Relaxed structures from a DFT study of Sb on Si's site at the stacking fault on (110) in MoSi2 (I4/mmm)

They can include metastable forms and reference structures, such as a clean host or a free molecule. Learned potentials proposed many of the starting structures, and made any amorphous part.

A guest at one site (Mo44SbSi87), relaxed in r2SCAN:
132
Lattice="9.035 0 0 4.4965 7.8366 0 -2.2587 0 24.8242" pbc="T T T"
Si 1.114 0.645 1.163
Si 5.631 0.645 1.164
Mo 3.383 1.958 1.168
Mo 7.9 1.958 1.169
Si 5.651 3.273 1.162
Si 10.168 3.272 1.164
Si 3.362 4.563 1.164
Si 7.88 4.563 1.164
Mo 5.63 5.877 1.169
Mo 10.148 5.877 1.168
Si 7.899 7.19 1.164
Si 12.416 7.19 1.163
Si 2.269 1.313 3.417
Si 6.786 1.313 3.42
Si 4.499 2.605 3.413
Si 9.013 2.603 3.421
Mo 2.247 3.916 3.43
Mo 6.766 3.917 3.429
Si 4.517 5.23 3.421
Si 9.033 5.23 3.42
Si 6.744 6.52 3.421
Si 11.259 6.519 3.418
Mo 4.494 7.834 3.428
Mo 9.013 7.835 3.43
Si 1.107 0.639 5.662
Si 5.63 0.641 5.676
Mo 3.389 1.963 5.682
Mo 7.9 1.956 5.693
Si 5.656 3.273 5.678
Si 10.169 3.274 5.677
Si 3.36 4.56 5.679
Si 7.875 4.558 5.68
Mo 5.629 5.875 5.693
Mo 10.145 5.871 5.694
Si 7.903 7.187 5.677
Si 12.41 7.185 5.666
Si 2.304 1.329 7.854
Si 6.78 1.31 7.941
Si 4.506 2.609 7.945
Si 9.004 2.613 7.938
Si 4.517 5.219 7.945
Si 9.033 5.224 7.943
Si 6.748 6.506 7.938
Si 11.254 6.516 7.93
Mo 4.468 7.817 7.92
Mo 2.246 3.912 7.972
Mo 6.766 3.915 7.957
Mo 9.011 7.834 7.958
Sb 1.155 0.636 10.209
Si 5.653 0.668 10.214
Mo 3.43 1.98 10.218
Mo 7.864 1.979 10.217
Si 5.631 3.265 10.215
Si 1.092 3.358 10.231
Si 3.41 4.554 10.216
Si 7.886 4.56 10.215
Mo 5.637 5.828 10.217
Mo 10.147 5.878 10.214
Si 7.967 7.13 10.213
Si 3.275 7.155 10.199
Mo 5.645 1.958 12.449
Si 5.655 4.548 12.447
Mo 3.374 5.883 12.435
Mo 7.892 5.88 12.446
Si 3.417 0.649 12.455
Si 7.911 0.652 12.455
Mo 1.124 1.993 12.477
Si 3.369 3.278 12.453
Si 7.88 3.278 12.455
Si 10.169 4.579 12.467
Si 10.133 7.194 12.451
Si 5.613 7.126 12.554
Mo 2.261 0.004 14.692
Mo 6.777 0.002 14.687
Si 0.009 1.319 14.709
Si 4.531 1.316 14.705
Si 2.242 2.614 14.713
Si 6.755 2.61 14.703
Mo 4.507 3.923 14.686
Mo 9.024 3.926 14.689
Si 2.26 5.234 14.704
Si 6.778 5.229 14.708
Si 4.473 6.524 14.728
Si 9.004 6.53 14.705
Si -1.147 0.648 16.966
Si 3.373 0.648 16.97
Mo 1.125 1.962 16.952
Mo 5.642 1.963 16.95
Si 3.396 3.278 16.965
Si 7.913 3.278 16.964
Si 1.101 4.566 16.964
Si 5.62 4.565 16.966
Mo 3.372 5.88 16.954
Mo 7.89 5.882 16.952
Si 5.645 7.197 16.968
Si 10.161 7.196 16.964
Mo 2.259 0.003 19.214
Mo 6.776 0.003 19.213
Si 0.01 1.317 19.221
Si 4.529 1.317 19.221
Si 2.238 2.607 19.221
Si 6.755 2.607 19.221
Mo 4.507 3.921 19.214
Mo 9.024 3.921 19.213
Si 2.258 5.235 19.222
Si 6.777 5.235 19.221
Si 4.486 6.525 19.222
Si 9.003 6.525 19.221
Si -1.145 0.647 21.477
Si 3.373 0.647 21.477
Mo 1.124 1.961 21.474
Mo 5.641 1.961 21.474
Si 3.392 3.274 21.477
Si 7.91 3.275 21.477
Si 1.103 4.565 21.477
Si 5.621 4.565 21.477
Mo 3.372 5.879 21.474
Mo 7.889 5.879 21.474
Si 5.64 7.193 21.477
Si 10.158 7.193 21.477
Mo 2.258 0 23.733
Mo 6.776 0 23.733
Si 0.009 1.314 23.732
Si 4.527 1.314 23.732
Si 2.238 2.605 23.732
Si 6.756 2.605 23.732
Mo 4.507 3.919 23.733
Mo 9.024 3.919 23.733
Si 2.258 5.232 23.732
Si 6.775 5.232 23.732
Si 4.486 6.523 23.733
Si 9.004 6.523 23.732

A guest at one site (Mo44SbSi87), relaxed in r2SCAN:
132
Lattice="9.035 0 0 4.4965 7.8366 0 -2.2587 0 24.8242" pbc="T T T"
Si 1.112 0.644 1.156
Si 5.632 0.644 1.159
Mo 3.382 1.958 1.164
Mo 7.9 1.959 1.166
Si 5.652 3.273 1.156
Si 10.168 3.273 1.159
Si 3.362 4.564 1.159
Si 7.884 4.565 1.151
Mo 5.631 5.877 1.166
Mo 10.149 5.877 1.165
Si 7.899 7.19 1.159
Si 12.416 7.19 1.159
Mo 4.517 -0.001 3.429
Si 2.261 1.309 3.407
Si 6.789 1.311 3.416
Si 4.491 2.601 3.402
Si 9.015 2.604 3.417
Mo 2.248 3.918 3.429
Mo 6.774 3.922 3.418
Si 4.516 5.236 3.416
Si 9.037 5.234 3.419
Si 6.745 6.523 3.417
Si 11.26 6.521 3.42
Mo 4.494 7.834 3.43
Si 5.689 3.294 5.587
Si 1.108 0.641 5.672
Si 5.632 0.631 5.674
Mo 3.359 1.945 5.659
Mo 7.898 1.958 5.699
Si 10.165 3.274 5.68
Si 3.35 4.571 5.673
Si 7.888 4.568 5.69
Mo 5.629 5.875 5.699
Mo 10.15 5.878 5.698
Si 7.899 7.187 5.681
Si 12.419 7.192 5.679
Mo 0.009 0.004 7.973
Si 2.207 1.275 7.964
Si 6.87 1.253 7.964
Sb 4.532 2.625 7.961
Si 9.011 2.626 7.961
Mo 2.211 3.936 7.975
Mo 6.817 3.949 7.972
Si 9.035 5.23 7.962
Si 4.509 5.33 7.962
Si 6.76 6.513 7.964
Si 11.253 6.519 7.963
Mo 9.011 7.793 7.977
Si 1.136 0.644 10.24
Si 5.663 0.638 10.241
Mo 7.896 1.958 10.224
Si 1.099 3.271 10.234
Si 3.381 4.572 10.238
Si 7.923 4.572 10.221
Mo 5.627 5.876 10.226
Mo 10.153 5.878 10.226
Si 3.355 7.188 10.235
Si 7.868 7.184 10.233
Mo 3.364 1.947 10.264
Si 5.676 3.303 10.337
Mo 1.116 1.96 12.444
Si 10.166 4.566 12.45
Mo 3.371 5.878 12.445
Mo 7.888 5.874 12.441
Si 5.608 7.191 12.449
Si 3.403 0.639 12.46
Si 7.918 0.648 12.453
Mo 5.642 1.954 12.454
Si 3.357 3.273 12.456
Si 7.882 3.272 12.451
Si 5.648 4.585 12.483
Si 10.128 7.185 12.452
Si 0.01 1.311 14.698
Si 4.527 1.31 14.703
Si 2.233 2.606 14.698
Si 6.753 2.606 14.7
Mo 4.505 3.918 14.683
Mo 9.023 3.919 14.683
Si 2.258 5.23 14.699
Si 6.78 5.23 14.705
Si 4.482 6.526 14.7
Si 9.001 6.524 14.698
Mo 6.754 7.836 14.681
Mo 11.271 7.835 14.682
Mo 1.123 1.958 16.946
Mo 5.64 1.959 16.947
Mo 3.371 5.876 16.946
Mo 7.889 5.877 16.947
Si -1.148 0.643 16.956
Si 3.369 0.643 16.957
Si 3.393 3.273 16.958
Si 7.912 3.274 16.957
Si 1.1 4.562 16.956
Si 5.618 4.562 16.958
Si 5.642 7.192 16.958
Si 10.16 7.192 16.957
Mo 2.258 0 19.208
Mo 6.775 0 19.208
Si 0.01 1.314 19.213
Si 4.527 1.314 19.213
Si 2.237 2.604 19.213
Si 6.754 2.604 19.214
Mo 4.506 3.918 19.208
Mo 9.024 3.918 19.208
Si 2.258 5.232 19.213
Si 6.776 5.232 19.213
Si 4.485 6.522 19.213
Si 9.003 6.522 19.214
Si -1.145 0.645 21.47
Si 3.373 0.645 21.47
Mo 1.123 1.959 21.469
Mo 5.641 1.959 21.469
Si 3.392 3.272 21.47
Si 7.909 3.272 21.47
Si 1.103 4.563 21.47
Si 5.621 4.563 21.47
Mo 3.372 5.877 21.469
Mo 7.889 5.877 21.469
Si 5.64 7.191 21.47
Si 10.157 7.191 21.47
Mo 2.258 0 23.729
Mo 6.775 -0.001 23.729
Si 0.009 1.313 23.725
Si 4.527 1.313 23.726
Si 2.238 2.604 23.725
Si 6.756 2.604 23.726
Mo 4.507 3.918 23.729
Mo 9.024 3.918 23.729
Si 2.258 5.232 23.726
Si 6.776 5.232 23.725
Si 4.486 6.523 23.726
Si 9.004 6.522 23.726

A guest at one site (Mo44SbSi87), relaxed in r2SCAN:
132
Lattice="9.035 0 0 4.4965 7.8366 0 -2.2587 0 24.8242" pbc="T T T"
Si 1.109 0.642 1.141
Si 12.409 7.187 1.145
Si 5.633 0.645 1.155
Mo 3.39 1.963 1.155
Mo 7.9 1.959 1.165
Si 5.653 3.274 1.157
Si 10.167 3.276 1.154
Si 3.363 4.565 1.155
Si 7.878 4.562 1.158
Mo 5.63 5.877 1.165
Mo 10.145 5.876 1.165
Si 7.901 7.188 1.154
Si 2.304 1.334 3.329
Si 6.78 1.314 3.419
Si 4.506 2.61 3.428
Si 9.004 2.613 3.413
Mo 2.246 3.916 3.435
Mo 6.767 3.919 3.433
Si 4.514 5.227 3.419
Si 9.034 5.232 3.418
Si 6.747 6.509 3.412
Si 11.258 6.52 3.411
Mo 4.473 7.823 3.396
Mo 9.011 7.836 3.435
Sb 1.144 0.663 5.702
Si 5.628 0.664 5.7
Mo 3.431 1.987 5.709
Mo 7.861 1.978 5.708
Si 5.651 3.273 5.7
Si 10.162 3.375 5.701
Si 3.377 4.55 5.701
Si 7.867 4.556 5.7
Mo 5.627 5.834 5.708
Mo 10.157 5.882 5.708
Si 7.984 7.135 5.701
Si 12.353 7.154 5.698
Si 6.782 1.311 7.982
Si 4.506 2.612 7.976
Si 9.003 2.614 7.989
Mo 2.247 3.916 7.984
Mo 6.768 3.919 7.985
Si 4.517 5.224 7.984
Si 9.037 5.229 7.983
Si 6.747 6.511 7.989
Si 11.258 6.522 7.99
Mo 4.477 7.824 8.024
Mo 9.013 7.834 7.982
Si 2.308 1.331 8.069
Si 1.137 0.642 10.25
Si 5.661 0.647 10.234
Mo 3.391 1.963 10.24
Mo 7.898 1.959 10.23
Si 1.103 3.273 10.236
Si 5.626 3.272 10.233
Si 3.393 4.566 10.235
Si 7.906 4.564 10.232
Mo 5.632 5.877 10.231
Mo 10.145 5.875 10.228
Si 3.343 7.187 10.244
Si 7.874 7.186 10.235
Si 3.404 0.646 12.45
Si 7.919 0.649 12.449
Mo 1.124 1.959 12.439
Mo 5.642 1.958 12.44
Si 7.88 3.27 12.445
Si 5.651 4.565 12.445
Si 10.167 4.566 12.448
Mo 3.371 5.878 12.439
Mo 7.889 5.876 12.439
Si 10.127 7.188 12.447
Si 3.362 3.273 12.452
Si 5.611 7.185 12.451
Mo 2.258 0 14.677
Mo 6.776 0 14.677
Si 0.012 1.312 14.692
Si 4.53 1.311 14.692
Si 2.235 2.606 14.693
Si 6.753 2.607 14.691
Mo 4.506 3.918 14.677
Mo 9.024 3.918 14.677
Si 2.259 5.23 14.693
Si 6.777 5.229 14.692
Si 4.483 6.525 14.693
Si 9.001 6.525 14.692
Si -1.147 0.644 16.949
Si 3.37 0.644 16.95
Mo 1.124 1.959 16.941
Mo 5.641 1.959 16.941
Si 3.395 3.274 16.95
Si 7.912 3.274 16.949
Si 1.101 4.562 16.95
Si 5.619 4.562 16.95
Mo 3.372 5.877 16.942
Mo 7.889 5.877 16.941
Si 5.643 7.192 16.95
Si 10.16 7.193 16.95
Mo 2.258 0 19.203
Mo 6.776 0 19.203
Si 0.01 1.314 19.206
Si 4.528 1.314 19.206
Si 2.237 2.604 19.206
Si 6.755 2.604 19.207
Mo 4.507 3.918 19.203
Mo 9.024 3.918 19.203
Si 2.258 5.233 19.207
Si 6.776 5.233 19.206
Si 4.485 6.522 19.207
Si 9.003 6.522 19.206
Si -1.145 0.646 21.463
Si 3.373 0.645 21.464
Mo 1.124 1.959 21.464
Mo 5.641 1.959 21.465
Si 3.393 3.273 21.463
Si 7.909 3.273 21.464
Si 1.103 4.564 21.464
Si 5.621 4.564 21.464
Mo 3.372 5.878 21.465
Mo 7.889 5.877 21.465
Si 5.64 7.191 21.464
Si 10.157 7.191 21.463
Mo 2.258 0 23.727
Mo 6.775 -0.001 23.724
Si 0.01 1.314 23.718
Si 4.527 1.314 23.721
Si 2.241 2.607 23.714
Si 6.755 2.605 23.721
Mo 4.507 3.919 23.726
Mo 9.024 3.918 23.727
Si 2.258 5.232 23.721
Si 6.774 5.232 23.721
Si 4.486 6.522 23.721
Si 9.002 6.522 23.719

A guest at one site (Mo44SbSi87), relaxed in r2SCAN:
132
Lattice="9.035 0 0 4.4965 7.8366 0 -2.2587 0 24.8242" pbc="T T T"
Sb 1.146 0.663 1.175
Si 5.629 0.665 1.174
Mo 3.431 1.987 1.176
Mo 7.861 1.978 1.176
Si 5.649 3.271 1.174
Si 10.159 3.373 1.175
Si 3.379 4.551 1.174
Si 7.869 4.557 1.174
Mo 5.628 5.834 1.176
Mo 10.157 5.882 1.176
Si 7.981 7.133 1.175
Si 12.351 7.153 1.174
Si 4.507 2.61 3.448
Mo 2.246 3.917 3.448
Mo 9.012 7.835 3.448
Si 2.305 1.335 3.546
Si 6.78 1.314 3.456
Si 9.004 2.612 3.463
Mo 6.767 3.919 3.451
Si 4.514 5.227 3.456
Si 9.035 5.232 3.457
Si 6.747 6.509 3.463
Si 11.258 6.52 3.464
Mo 4.474 7.824 3.487
Si 1.107 0.641 5.735
Si 5.631 0.644 5.72
Mo 3.39 1.963 5.729
Mo 7.899 1.959 5.719
Si 5.656 3.275 5.718
Si 10.17 3.277 5.721
Si 3.361 4.563 5.72
Si 7.876 4.561 5.717
Mo 5.63 5.877 5.719
Mo 10.145 5.876 5.718
Si 7.904 7.19 5.721
Si 12.411 7.188 5.731
Mo 4.518 0 7.985
Si 2.272 1.312 7.982
Si 6.788 1.311 7.979
Si 4.499 2.609 7.986
Si 9.012 2.607 7.979
Mo 2.249 3.918 7.985
Mo 6.767 3.918 7.986
Si 4.519 5.229 7.979
Si 9.036 5.229 7.979
Si 6.743 6.524 7.979
Si 11.259 6.524 7.981
Mo 4.496 7.836 7.988
Si 1.144 0.647 10.226
Si 5.661 0.647 10.224
Mo 3.383 1.959 10.225
Mo 7.901 1.959 10.224
Si 1.105 3.271 10.224
Si 5.623 3.271 10.226
Si 3.392 4.565 10.224
Si 7.91 4.565 10.224
Mo 5.631 5.877 10.224
Mo 10.148 5.877 10.224
Si 3.352 7.189 10.225
Si 7.87 7.189 10.224
Si 3.402 0.647 12.435
Si 7.92 0.648 12.435
Mo 1.123 1.959 12.431
Mo 5.641 1.959 12.431
Si 3.362 3.271 12.435
Si 7.88 3.271 12.435
Si 5.651 4.566 12.435
Si 10.168 4.566 12.435
Mo 3.371 5.877 12.431
Mo 7.889 5.877 12.431
Si 5.61 7.189 12.435
Si 10.128 7.189 12.435
Mo 2.258 0 14.669
Mo 6.775 0 14.669
Si 0.012 1.311 14.679
Si 4.529 1.312 14.68
Si 2.235 2.607 14.679
Si 6.753 2.607 14.68
Mo 4.506 3.918 14.668
Mo 9.024 3.918 14.669
Si 2.26 5.23 14.68
Si 6.777 5.23 14.68
Si 4.483 6.525 14.68
Si 9.001 6.525 14.679
Si -1.147 0.644 16.936
Si 3.37 0.644 16.937
Mo 1.124 1.959 16.933
Mo 5.641 1.959 16.933
Si 3.395 3.275 16.936
Si 7.912 3.274 16.937
Si 1.101 4.562 16.937
Si 5.619 4.562 16.937
Mo 3.372 5.877 16.934
Mo 7.889 5.877 16.933
Si 5.643 7.192 16.937
Si 10.159 7.192 16.936
Mo 2.258 0 19.197
Mo 6.775 -0.001 19.194
Si 0.011 1.315 19.192
Si 4.527 1.314 19.195
Si 2.241 2.606 19.188
Si 6.754 2.604 19.195
Mo 4.507 3.919 19.196
Mo 9.024 3.918 19.197
Si 2.258 5.232 19.195
Si 6.775 5.232 19.195
Si 4.485 6.522 19.195
Si 9.001 6.521 19.193
Si -1.15 0.642 21.439
Mo 1.131 1.963 21.45
Si 10.15 7.187 21.443
Si 3.374 0.645 21.453
Mo 5.64 1.959 21.46
Si 3.394 3.274 21.455
Si 7.908 3.276 21.452
Si 1.104 4.565 21.453
Si 5.619 4.562 21.456
Mo 3.371 5.877 21.46
Mo 7.886 5.876 21.46
Si 5.642 7.188 21.452
Si 0.045 1.334 23.627
Si 4.521 1.314 23.718
Si 2.248 2.61 23.726
Si 6.745 2.613 23.711
Mo 4.508 3.919 23.727
Mo 9.022 3.916 23.729
Si 2.255 5.226 23.718
Si 6.775 5.232 23.717
Si 4.489 6.51 23.711
Si 9 6.52 23.709
Mo 6.753 7.836 23.729
Mo 11.25 7.824 23.69

A guest at one site (Mo44SbSi87), relaxed in r2SCAN:
132
Lattice="9.035 0 0 4.4965 7.8366 0 -2.2587 0 24.8242" pbc="T T T"
Si 1.111 0.643 1.201
Si 5.634 0.632 1.199
Mo 3.361 1.946 1.222
Mo 7.898 1.958 1.183
Si 10.162 3.273 1.193
Si 3.352 4.572 1.199
Si 7.89 4.569 1.185
Mo 5.629 5.876 1.183
Mo 10.15 5.878 1.185
Si 7.896 7.186 1.193
Si 12.417 7.191 1.194
Si 5.687 3.293 1.283
Mo 4.517 -0.001 3.453
Si 2.261 1.309 3.467
Si 6.789 1.311 3.458
Si 4.491 2.601 3.471
Si 9.015 2.604 3.457
Mo 2.247 3.918 3.453
Mo 6.773 3.922 3.463
Si 4.516 5.236 3.458
Si 9.037 5.234 3.455
Si 6.745 6.523 3.457
Si 11.26 6.521 3.454
Mo 4.493 7.835 3.452
Si 1.11 0.643 5.718
Si 5.629 0.643 5.716
Mo 3.382 1.958 5.719
Mo 7.9 1.959 5.717
Si 5.654 3.274 5.719
Si 10.171 3.274 5.716
Si 3.359 4.562 5.716
Si 7.881 4.564 5.723
Mo 5.631 5.877 5.717
Mo 10.149 5.878 5.717
Si 7.902 7.192 5.716
Si 12.418 7.192 5.716
Mo 0 -0.001 7.983
Mo 4.518 0 7.982
Si 2.27 1.311 7.975
Si 6.789 1.311 7.974
Si 4.495 2.606 7.975
Si 9.012 2.606 7.974
Mo 2.249 3.918 7.982
Mo 6.766 3.918 7.983
Si 4.519 5.23 7.974
Si 9.038 5.23 7.975
Si 6.743 6.525 7.974
Si 11.261 6.525 7.973
Si 1.144 0.647 10.219
Si 5.661 0.647 10.218
Mo 3.383 1.959 10.22
Mo 7.9 1.959 10.22
Si 1.104 3.27 10.218
Si 5.622 3.27 10.219
Si 3.392 4.566 10.218
Si 7.91 4.565 10.219
Mo 5.631 5.877 10.22
Mo 10.149 5.877 10.22
Si 3.352 7.189 10.218
Si 7.87 7.189 10.218
Si 3.402 0.647 12.429
Si 7.919 0.647 12.429
Mo 1.123 1.959 12.427
Mo 5.641 1.959 12.427
Si 3.362 3.271 12.428
Si 7.88 3.271 12.429
Si 5.65 4.566 12.429
Si 10.168 4.566 12.429
Mo 3.371 5.877 12.427
Mo 7.889 5.877 12.427
Si 5.61 7.189 12.429
Si 10.128 7.189 12.429
Mo 2.258 0 14.665
Mo 6.775 0 14.665
Si 0.011 1.311 14.673
Si 4.529 1.311 14.674
Si 2.235 2.607 14.672
Si 6.753 2.607 14.673
Mo 4.506 3.918 14.664
Mo 9.024 3.918 14.665
Si 2.26 5.23 14.674
Si 6.778 5.23 14.672
Si 4.483 6.525 14.673
Si 9.001 6.525 14.674
Si -1.149 0.643 16.929
Si 3.37 0.643 16.931
Mo 1.123 1.958 16.928
Mo 5.641 1.959 16.93
Si 3.395 3.275 16.928
Si 7.912 3.274 16.932
Si 1.1 4.563 16.931
Si 5.622 4.564 16.924
Mo 3.372 5.877 16.93
Mo 7.89 5.878 16.93
Si 5.643 7.192 16.932
Si 10.159 7.192 16.932
Mo 2.258 0 19.194
Si 0.002 1.31 19.18
Si 4.53 1.311 19.189
Si 2.232 2.601 19.176
Si 6.756 2.604 19.19
Mo 4.514 3.922 19.184
Mo 9.023 3.918 19.194
Si 2.257 5.236 19.189
Si 6.778 5.234 19.192
Si 4.486 6.523 19.19
Si 9.001 6.521 19.193
Mo 11.269 7.835 19.195
Si -1.148 0.643 21.446
Si 3.375 0.632 21.448
Mo 1.102 1.946 21.425
Si 3.428 3.293 21.364
Si 1.094 4.572 21.448
Mo 5.639 1.958 21.464
Si 7.904 3.273 21.455
Si 5.631 4.57 21.463
Mo 3.37 5.876 21.464
Mo 7.891 5.878 21.462
Si 5.637 7.186 21.455
Si 10.158 7.191 21.454
Mo 6.784 0.005 23.736
Si -0.056 1.276 23.736
Si 4.609 1.255 23.736
Sb 2.27 2.623 23.736
Si 6.753 2.625 23.736
Mo 4.555 3.946 23.736
Mo 8.985 3.938 23.736
Si 6.773 5.231 23.736
Si 2.248 5.332 23.736
Si 4.503 6.511 23.736
Si 8.993 6.516 23.736
Mo 6.752 7.793 23.736
